Relaxed structures: P-6m2 GaSe(0001) on I41/amd ScPO4(100)

6 cells of GaSe(0001) on 2 of ScPO4(100), with [10-10] along [010]; the film is strained by +2.8% and +0.8% in the plane and −1.1% along its normal. The learned potential PET-MAD placed the film on the substrate, for up to three pairs of terminations. DFT then relaxed up to 6 Å on each side of the interface, with the rest of the substrate held and the rest of the film rigid, and the same atoms of each slab alone.

The interface (48 Ga, 96 O, 24 P, 24 Sc and 48 Se atoms), relaxed in r2SCAN+rVV10:
240
Lattice="0 6.5622 0 -11.5947 0 0 0 0 64" pbc="T T F"
O -6.194 0 7.068
O -0.397 0 7.068
O -6.851 3.28 7.066
O -1.054 3.28 7.066
O -8.265 1.168 8.14
O -2.468 1.168 8.14
O -10.575 2.113 8.139
O -4.778 2.113 8.139
O -10.576 4.45 8.137
O -4.778 4.45 8.137
O -8.267 5.394 8.136
O -2.47 5.394 8.136
P -5.801 3.281 8.153
P -0.004 3.281 8.153
P -7.244 6.561 8.154
P -1.446 6.561 8.154
Sc -8.605 3.281 8.313
Sc -2.807 3.281 8.313
Sc -10.237 6.561 8.311
Sc -4.44 6.561 8.311
O -6.705 3.282 9.436
O -0.907 3.282 9.436
O -6.34 6.56 9.436
O -0.543 6.56 9.436
O -9.16 3.282 10.339
O -3.363 3.282 10.339
O -9.683 6.561 10.339
O -3.886 6.561 10.339
P -8.701 0 11.525
Sc -5.817 0.001 11.513
P -2.904 0 11.525
Sc -0.02 0.001 11.513
O -7.731 1.189 11.524
O -1.933 1.189 11.524
O -11.112 2.093 11.524
O -5.315 2.093 11.524
P -10.141 3.281 11.526
Sc -7.224 3.283 11.512
P -4.344 3.281 11.526
Sc -1.427 3.283 11.512
O -11.112 4.469 11.526
O -5.314 4.469 11.526
O -7.73 5.374 11.526
O -1.932 5.374 11.526
O -9.668 0 12.711
O -3.871 0 12.711
O -9.173 3.281 12.711
O -3.376 3.281 12.711
O -6.275 0 13.62
O -0.477 0 13.62
O -6.769 3.281 13.62
O -0.972 3.281 13.62
Sc -10.145 0 14.806
P -7.247 0 14.806
Sc -4.348 0 14.806
P -1.449 0 14.806
O -8.219 1.186 14.806
O -2.421 1.186 14.806
O -10.623 2.095 14.806
O -4.825 2.095 14.806
Sc -8.696 3.281 14.806
P -5.797 3.281 14.806
Sc -2.899 3.281 14.806
P 0 3.281 14.806
O -10.623 4.467 14.806
O -4.825 4.467 14.806
O -8.219 5.376 14.806
O -2.421 5.376 14.806
O -6.275 0 15.993
O -0.477 0 15.993
O -6.769 3.281 15.993
O -0.972 3.281 15.993
O -9.668 0 16.902
O -3.871 0 16.902
O -9.173 3.281 16.902
O -3.376 3.281 16.902
P -8.696 0 18.088
Sc -5.797 0 18.088
P -2.899 0 18.088
Sc 0 0 18.088
O -7.724 1.186 18.088
O -1.927 1.186 18.088
O -11.117 2.095 18.088
O -5.32 2.095 18.088
P -10.145 3.281 18.088
Sc -7.247 3.281 18.088
P -4.348 3.281 18.088
Sc -1.449 3.281 18.088
O -11.117 4.467 18.088
O -5.32 4.467 18.088
O -7.724 5.376 18.088
O -1.927 5.376 18.088
O -9.668 0 19.274
O -3.871 0 19.274
O -9.173 3.281 19.274
O -3.376 3.281 19.274
O -6.275 0 20.183
O -0.477 0 20.183
O -6.769 3.281 20.183
O -0.972 3.281 20.183
Sc -10.129 0.001 21.376
P -7.242 0.002 21.371
Sc -4.331 0 21.376
P -1.445 -0.001 21.371
O -8.214 1.192 21.37
O -2.418 1.188 21.373
O -10.626 2.092 21.371
O -4.829 2.094 21.374
Sc -8.713 3.282 21.376
P -5.802 3.283 21.371
Sc -2.915 3.281 21.377
P -0.005 3.281 21.371
O -10.627 4.471 21.373
O -4.829 4.472 21.37
O -8.216 5.376 21.374
O -2.417 5.372 21.37
O -6.257 0.004 22.557
O -6.787 3.287 22.557
O -0.99 3.278 22.557
O -0.46 6.561 22.557
O -9.607 0.018 23.453
O -9.234 3.279 23.453
O -3.436 3.289 23.454
O -3.81 6.55 23.453
Sc -11.514 0.006 24.598
Sc -5.717 0.001 24.599
Sc -7.327 3.293 24.598
Sc -1.53 3.276 24.6
P -8.698 0.01 24.726
O -1.878 1.164 24.724
O -5.372 2.111 24.726
P -10.143 3.296 24.725
P -4.346 3.274 24.727
O -11.17 4.459 24.724
O -7.675 5.405 24.724
P -2.901 6.56 24.727
O -7.679 1.18 24.759
O -11.159 2.121 24.757
O -5.362 4.448 24.758
O -1.883 5.389 24.761
O -3.945 0.011 25.822
O -3.303 3.248 25.823
O -9.1 3.324 25.821
O -9.742 6.561 25.822
Se -4.882 1.678 28.447
Se -0.992 1.675 28.419
Se -10.683 4.936 28.447
Se -6.788 4.957 28.42
Se -8.708 1.652 28.464
Se -2.91 4.956 28.462
Ga -8.729 3.859 29.549
Ga -10.655 0.577 29.559
Ga -6.79 0.592 29.592
Ga -2.934 0.591 29.552
Ga -4.856 3.873 29.562
Ga -0.999 3.871 29.591
Ga -10.662 0.588 31.997
Ga -6.791 0.58 32.015
Ga -2.927 0.594 31.993
Ga -8.724 3.873 31.992
Ga -4.862 3.871 31.999
Ga -0.996 3.861 32.014
Se -8.726 1.669 33.126
Se -4.861 1.669 33.126
Se -0.996 1.669 33.126
Se -10.658 4.95 33.126
Se -6.793 4.95 33.126
Se -2.928 4.95 33.126
Se -10.658 2.754 36.363
Se -6.793 2.754 36.363
Se -2.928 2.754 36.363
Se -8.726 6.036 36.363
Se -4.861 6.036 36.363
Se -0.996 6.036 36.363
Ga -8.726 1.672 37.494
Ga -4.861 1.672 37.494
Ga -0.996 1.672 37.494
Ga -10.658 4.953 37.494
Ga -6.793 4.953 37.494
Ga -2.928 4.953 37.494
Ga -8.725 1.672 39.929
Ga -4.86 1.672 39.929
Ga -0.995 1.672 39.929
Ga -10.658 4.953 39.929
Ga -6.793 4.953 39.929
Ga -2.928 4.953 39.929
Se -10.657 2.754 41.059
Se -6.793 2.754 41.059
Se -2.928 2.754 41.059
Se -8.725 6.035 41.059
Se -4.86 6.035 41.059
Se -0.995 6.035 41.059
Se -8.726 1.669 44.294
Se -4.861 1.669 44.294
Se -0.996 1.669 44.294
Se -10.658 4.95 44.294
Se -6.793 4.95 44.294
Se -2.928 4.95 44.294
Ga -10.658 0.586 45.423
Ga -6.793 0.586 45.423
Ga -2.929 0.586 45.423
Ga -8.726 3.867 45.423
Ga -4.861 3.867 45.423
Ga -0.996 3.867 45.423
Ga -10.658 0.586 47.856
Ga -6.793 0.586 47.856
Ga -2.929 0.586 47.856
Ga -8.726 3.867 47.856
Ga -4.861 3.867 47.856
Ga -0.996 3.867 47.856
Se -8.726 1.669 48.984
Se -4.861 1.669 48.984
Se -0.996 1.669 48.984
Se -10.658 4.95 48.984
Se -6.793 4.95 48.984
Se -2.928 4.95 48.984
Se -10.658 2.754 52.222
Se -6.793 2.754 52.222
Se -2.928 2.754 52.222
Se -8.726 6.036 52.222
Se -4.861 6.036 52.222
Se -0.996 6.036 52.222
Ga -8.725 1.672 53.354
Ga -4.86 1.672 53.354
Ga -0.995 1.672 53.354
Ga -10.657 4.953 53.354
Ga -6.792 4.953 53.354
Ga -2.927 4.953 53.354
Ga -8.728 1.675 55.798
Ga -4.863 1.675 55.798
Ga -0.998 1.675 55.798
Ga -10.661 4.956 55.798
Ga -6.796 4.956 55.798
Ga -2.931 4.956 55.798
Se -10.659 2.758 56.931
Se -6.794 2.758 56.931
Se -2.929 2.758 56.931
Se -8.727 6.039 56.931
Se -4.862 6.039 56.931
Se -0.997 6.039 56.931

The strained slab of P-6m2 GaSe(0001) alone (48 Ga and 48 Se atoms), relaxed in r2SCAN+rVV10:
96
Lattice="0 6.5622 0 -11.5947 0 0 0 0 43.2" pbc="T T F"
Se -8.727 1.679 7.343
Se -4.862 1.679 7.343
Se -0.997 1.679 7.343
Se -10.659 4.96 7.343
Se -6.795 4.96 7.343
Se -2.93 4.96 7.343
Ga -10.661 0.596 8.476
Ga -6.796 0.596 8.476
Ga -2.931 0.596 8.476
Ga -8.728 3.877 8.476
Ga -4.864 3.877 8.476
Ga -0.999 3.877 8.476
Ga -10.658 0.592 10.918
Ga -6.793 0.592 10.918
Ga -2.929 0.592 10.918
Ga -8.726 3.874 10.918
Ga -4.861 3.874 10.918
Ga -0.996 3.874 10.918
Se -8.726 1.675 12.05
Se -4.862 1.675 12.05
Se -0.997 1.675 12.05
Se -10.659 4.956 12.05
Se -6.794 4.956 12.05
Se -2.929 4.956 12.05
Se -10.659 2.761 15.288
Se -6.794 2.761 15.288
Se -2.929 2.761 15.288
Se -8.726 6.042 15.288
Se -4.861 6.042 15.288
Se -0.997 6.042 15.288
Ga -8.726 1.678 16.419
Ga -4.862 1.678 16.419
Ga -0.997 1.678 16.419
Ga -10.659 4.96 16.419
Ga -6.794 4.96 16.419
Ga -2.929 4.96 16.419
Ga -8.726 1.678 18.854
Ga -4.861 1.678 18.854
Ga -0.996 1.678 18.854
Ga -10.658 4.96 18.854
Ga -6.793 4.96 18.854
Ga -2.928 4.96 18.854
Se -10.658 2.76 19.984
Se -6.793 2.76 19.984
Se -2.928 2.76 19.984
Se -8.726 6.042 19.984
Se -4.861 6.042 19.984
Se -0.996 6.042 19.984
Se -8.726 1.675 23.219
Se -4.862 1.675 23.219
Se -0.997 1.675 23.219
Se -10.659 4.956 23.219
Se -6.794 4.956 23.219
Se -2.929 4.956 23.219
Ga -10.659 0.592 24.348
Ga -6.794 0.592 24.348
Ga -2.929 0.592 24.348
Ga -8.727 3.873 24.348
Ga -4.862 3.873 24.348
Ga -0.997 3.873 24.348
Ga -10.659 0.592 26.781
Ga -6.794 0.592 26.781
Ga -2.929 0.592 26.781
Ga -8.727 3.873 26.781
Ga -4.862 3.873 26.781
Ga -0.997 3.873 26.781
Se -8.726 1.675 27.91
Se -4.862 1.675 27.91
Se -0.997 1.675 27.91
Se -10.659 4.956 27.91
Se -6.794 4.956 27.91
Se -2.929 4.956 27.91
Se -10.659 2.761 31.147
Se -6.794 2.761 31.147
Se -2.929 2.761 31.147
Se -8.726 6.042 31.147
Se -4.861 6.042 31.147
Se -0.997 6.042 31.147
Ga -8.725 1.678 32.279
Ga -4.86 1.678 32.279
Ga -0.996 1.678 32.279
Ga -10.658 4.96 32.279
Ga -6.793 4.96 32.279
Ga -2.928 4.96 32.279
Ga -8.729 1.681 34.723
Ga -4.864 1.681 34.723
Ga -0.999 1.681 34.723
Ga -10.661 4.962 34.723
Ga -6.796 4.962 34.723
Ga -2.931 4.962 34.723
Se -10.66 2.764 35.856
Se -6.795 2.764 35.856
Se -2.93 2.764 35.856
Se -8.727 6.045 35.856
Se -4.863 6.045 35.856
Se -0.998 6.045 35.856

The interface (48 Ga, 96 O, 24 P, 24 Sc and 48 Se atoms), relaxed in r2SCAN+rVV10:
240
Lattice="0 6.5622 0 -11.5947 0 0 0 0 64" pbc="T T F"
O -6.194 0 7.07
O -0.397 0 7.07
O -6.851 3.28 7.068
O -1.054 3.28 7.068
O -8.265 1.168 8.142
O -2.468 1.168 8.142
O -10.575 2.113 8.141
O -4.778 2.113 8.141
O -10.576 4.45 8.139
O -4.778 4.45 8.139
O -8.267 5.394 8.138
O -2.47 5.394 8.138
P -5.801 3.281 8.154
P -0.004 3.281 8.154
P -7.244 6.561 8.156
P -1.446 6.561 8.156
Sc -8.605 3.281 8.315
Sc -2.807 3.281 8.315
Sc -10.237 6.561 8.312
Sc -4.44 6.561 8.312
O -6.705 3.282 9.438
O -0.907 3.282 9.438
O -6.34 6.56 9.438
O -0.543 6.56 9.438
O -9.16 3.282 10.341
O -3.363 3.282 10.341
O -9.683 6.561 10.341
O -3.886 6.561 10.341
P -8.701 0 11.527
Sc -5.817 0.001 11.515
P -2.904 0 11.527
Sc -0.02 0.001 11.515
O -7.731 1.189 11.525
O -1.933 1.189 11.525
O -11.112 2.093 11.525
O -5.315 2.093 11.525
P -10.141 3.281 11.528
Sc -7.224 3.283 11.514
P -4.344 3.281 11.528
Sc -1.427 3.283 11.514
O -11.112 4.469 11.528
O -5.314 4.469 11.528
O -7.73 5.374 11.527
O -1.932 5.374 11.527
O -9.668 0 12.713
O -3.871 0 12.713
O -9.173 3.281 12.713
O -3.376 3.281 12.713
O -6.275 0 13.622
O -0.477 0 13.622
O -6.769 3.281 13.622
O -0.972 3.281 13.622
Sc -10.145 0 14.808
P -7.247 0 14.808
Sc -4.348 0 14.808
P -1.449 0 14.808
O -8.219 1.186 14.808
O -2.421 1.186 14.808
O -10.623 2.095 14.808
O -4.825 2.095 14.808
Sc -8.696 3.281 14.808
P -5.797 3.281 14.808
Sc -2.899 3.281 14.808
P 0 3.281 14.808
O -10.623 4.467 14.808
O -4.825 4.467 14.808
O -8.219 5.376 14.808
O -2.421 5.376 14.808
O -6.275 0 15.994
O -0.477 0 15.994
O -6.769 3.281 15.994
O -0.972 3.281 15.994
O -9.668 0 16.903
O -3.871 0 16.903
O -9.173 3.281 16.903
O -3.376 3.281 16.903
P -8.696 0 18.089
Sc -5.797 0 18.089
P -2.899 0 18.089
Sc 0 0 18.089
O -7.724 1.186 18.089
O -1.927 1.186 18.089
O -11.117 2.095 18.089
O -5.32 2.095 18.089
P -10.145 3.281 18.089
Sc -7.247 3.281 18.089
P -4.348 3.281 18.089
Sc -1.449 3.281 18.089
O -11.117 4.467 18.089
O -5.32 4.467 18.089
O -7.724 5.376 18.089
O -1.927 5.376 18.089
O -9.668 0 19.275
O -3.871 0 19.275
O -9.173 3.281 19.275
O -3.376 3.281 19.275
O -6.275 0 20.184
O -0.477 0 20.184
O -6.769 3.281 20.184
O -0.972 3.281 20.184
Sc -10.129 0.001 21.378
P -7.242 0 21.373
Sc -4.331 0 21.378
P -1.445 0 21.373
O -8.214 1.19 21.374
O -2.418 1.189 21.373
O -10.626 2.093 21.374
O -4.83 2.091 21.373
Sc -8.713 3.282 21.378
P -5.801 3.281 21.373
Sc -2.915 3.281 21.378
P -0.004 3.282 21.373
O -10.627 4.471 21.373
O -4.829 4.47 21.374
O -8.215 5.373 21.373
O -2.417 5.373 21.374
O -0.46 0.002 22.558
O -6.786 3.281 22.558
O -0.989 3.281 22.558
O -6.257 6.561 22.558
O -9.607 0.003 23.455
O -9.234 3.289 23.455
O -3.437 3.274 23.455
O -3.81 6.56 23.456
Sc -11.514 0.007 24.6
Sc -7.327 3.287 24.6
Sc -1.53 3.276 24.601
Sc -5.717 6.556 24.601
P -8.698 0.011 24.727
O -7.674 1.176 24.739
O -1.882 1.162 24.746
O -11.163 2.12 24.738
O -5.367 2.105 24.748
P -10.143 3.29 24.728
P -4.345 3.273 24.729
O -5.366 4.443 24.738
O -11.165 4.458 24.748
O -7.679 5.401 24.745
O -1.878 5.387 24.74
P -2.901 6.553 24.729
O -9.741 0.024 25.823
O -9.1 3.295 25.823
O -3.302 3.27 25.824
O -3.944 6.54 25.824
Se -0.664 1.661 28.422
Se -6.46 4.941 28.421
Se -8.369 1.638 28.456
Se -4.548 1.662 28.459
Se -10.346 4.918 28.46
Se -2.574 4.944 28.456
Ga -10.321 0.561 29.554
Ga -6.456 0.576 29.595
Ga -2.6 0.577 29.56
Ga -8.395 3.842 29.556
Ga -4.522 3.858 29.558
Ga -0.666 3.858 29.595
Ga -10.327 0.576 31.996
Ga -6.459 0.565 32.017
Ga -2.593 0.578 31.999
Ga -0.664 3.846 32.017
Ga -8.389 3.856 31.997
Ga -4.528 3.86 31.997
Se -8.392 1.654 33.128
Se -4.527 1.654 33.128
Se -0.662 1.654 33.128
Se -10.324 4.936 33.128
Se -6.46 4.936 33.128
Se -2.595 4.936 33.128
Se -10.325 0.569 36.363
Se -6.46 0.569 36.363
Se -2.595 0.569 36.363
Se -8.393 3.85 36.363
Se -4.528 3.85 36.363
Se -0.663 3.85 36.363
Ga -10.326 2.767 37.492
Ga -6.461 2.767 37.492
Ga -2.596 2.767 37.492
Ga -8.393 6.048 37.492
Ga -4.528 6.048 37.492
Ga -0.663 6.048 37.492
Ga -10.325 2.767 39.925
Ga -6.46 2.767 39.925
Ga -2.596 2.767 39.925
Ga -8.393 6.048 39.925
Ga -4.528 6.048 39.925
Ga -0.663 6.048 39.925
Se -10.325 0.569 41.054
Se -6.46 0.569 41.054
Se -2.595 0.569 41.054
Se -8.393 3.85 41.054
Se -4.528 3.85 41.054
Se -0.663 3.85 41.054
Se -8.393 1.655 44.292
Se -4.528 1.655 44.292
Se -0.663 1.655 44.292
Se -10.325 4.936 44.292
Se -6.46 4.936 44.292
Se -2.595 4.936 44.292
Ga -10.325 0.572 45.423
Ga -6.46 0.572 45.423
Ga -2.595 0.572 45.423
Ga -8.393 3.853 45.423
Ga -4.528 3.853 45.423
Ga -0.663 3.853 45.423
Ga -10.325 0.572 47.857
Ga -6.46 0.572 47.857
Ga -2.595 0.572 47.857
Ga -8.392 3.853 47.857
Ga -4.527 3.853 47.857
Ga -0.662 3.853 47.857
Se -8.392 1.654 48.987
Se -4.527 1.654 48.987
Se -0.662 1.654 48.987
Se -10.324 4.936 48.987
Se -6.46 4.936 48.987
Se -2.595 4.936 48.987
Se -10.325 0.569 52.222
Se -6.46 0.569 52.222
Se -2.595 0.569 52.222
Se -8.393 3.85 52.222
Se -4.528 3.85 52.222
Se -0.663 3.85 52.222
Ga -10.324 2.768 53.355
Ga -6.46 2.768 53.355
Ga -2.595 2.768 53.355
Ga -8.392 6.049 53.355
Ga -4.527 6.049 53.355
Ga -0.662 6.049 53.355
Ga -10.327 2.771 55.798
Ga -6.463 2.771 55.798
Ga -2.598 2.771 55.798
Ga -8.395 6.052 55.798
Ga -4.53 6.052 55.798
Ga -0.665 6.052 55.798
Se -10.326 0.573 56.931
Se -6.461 0.573 56.931
Se -2.596 0.573 56.931
Se -8.394 3.854 56.931
Se -4.529 3.854 56.931
Se -0.664 3.854 56.931

The strained slab of P-6m2 GaSe(0001) alone (48 Ga and 48 Se atoms), relaxed in r2SCAN+rVV10:
96
Lattice="0 6.5622 0 -11.5947 0 0 0 0 43.2" pbc="T T F"
Se -8.391 1.657 7.344
Se -4.527 1.656 7.346
Se -0.661 1.657 7.344
Se -10.323 4.937 7.346
Se -6.459 4.937 7.345
Se -2.594 4.937 7.346
Ga -10.325 0.574 8.477
Ga -6.461 0.573 8.477
Ga -2.595 0.574 8.478
Ga -8.393 3.856 8.479
Ga -4.529 3.855 8.478
Ga -0.663 3.855 8.478
Ga -10.321 0.571 10.92
Ga -6.457 0.571 10.921
Ga -2.593 0.57 10.921
Ga -8.39 3.853 10.921
Ga -4.524 3.852 10.921
Ga -0.66 3.853 10.922
Se -8.39 1.653 12.054
Se -4.525 1.653 12.054
Se -0.66 1.653 12.054
Se -10.322 4.934 12.054
Se -6.457 4.934 12.054
Se -2.592 4.934 12.054
Se -10.323 0.568 15.289
Se -6.458 0.568 15.289
Se -2.593 0.568 15.289
Se -8.391 3.849 15.289
Se -4.526 3.849 15.289
Se -0.661 3.849 15.289
Ga -10.323 2.766 16.417
Ga -6.459 2.766 16.417
Ga -2.594 2.766 16.417
Ga -8.391 6.047 16.417
Ga -4.526 6.047 16.417
Ga -0.661 6.047 16.417
Ga -10.323 2.766 18.851
Ga -6.458 2.766 18.851
Ga -2.594 2.766 18.851
Ga -8.391 6.047 18.851
Ga -4.526 6.047 18.851
Ga -0.661 6.047 18.851
Se -10.323 0.568 19.979
Se -6.458 0.568 19.979
Se -2.593 0.568 19.979
Se -8.391 3.849 19.979
Se -4.526 3.849 19.979
Se -0.661 3.849 19.979
Se -8.391 1.653 23.217
Se -4.526 1.653 23.217
Se -0.661 1.653 23.217
Se -10.323 4.934 23.217
Se -6.458 4.934 23.217
Se -2.593 4.934 23.217
Ga -10.323 0.571 24.348
Ga -6.458 0.571 24.348
Ga -2.593 0.571 24.348
Ga -8.391 3.852 24.348
Ga -4.526 3.852 24.348
Ga -0.661 3.852 24.348
Ga -10.322 0.571 26.783
Ga -6.458 0.571 26.783
Ga -2.593 0.571 26.783
Ga -8.39 3.852 26.783
Ga -4.525 3.852 26.783
Ga -0.66 3.852 26.783
Se -8.39 1.653 27.913
Se -4.525 1.653 27.913
Se -0.66 1.653 27.913
Se -10.322 4.934 27.913
Se -6.457 4.934 27.913
Se -2.592 4.934 27.913
Se -10.323 0.568 31.148
Se -6.458 0.568 31.148
Se -2.593 0.568 31.148
Se -8.391 3.849 31.148
Se -4.526 3.849 31.148
Se -0.661 3.849 31.148
Ga -10.322 2.766 32.28
Ga -6.457 2.766 32.28
Ga -2.592 2.766 32.28
Ga -8.39 6.048 32.28
Ga -4.525 6.048 32.28
Ga -0.66 6.048 32.28
Ga -10.325 2.77 34.723
Ga -6.46 2.77 34.723
Ga -2.595 2.77 34.723
Ga -8.393 6.051 34.723
Ga -4.528 6.051 34.723
Ga -0.663 6.051 34.723
Se -10.324 0.572 35.856
Se -6.459 0.572 35.856
Se -2.594 0.572 35.856
Se -8.392 3.853 35.856
Se -4.527 3.853 35.856
Se -0.662 3.853 35.856
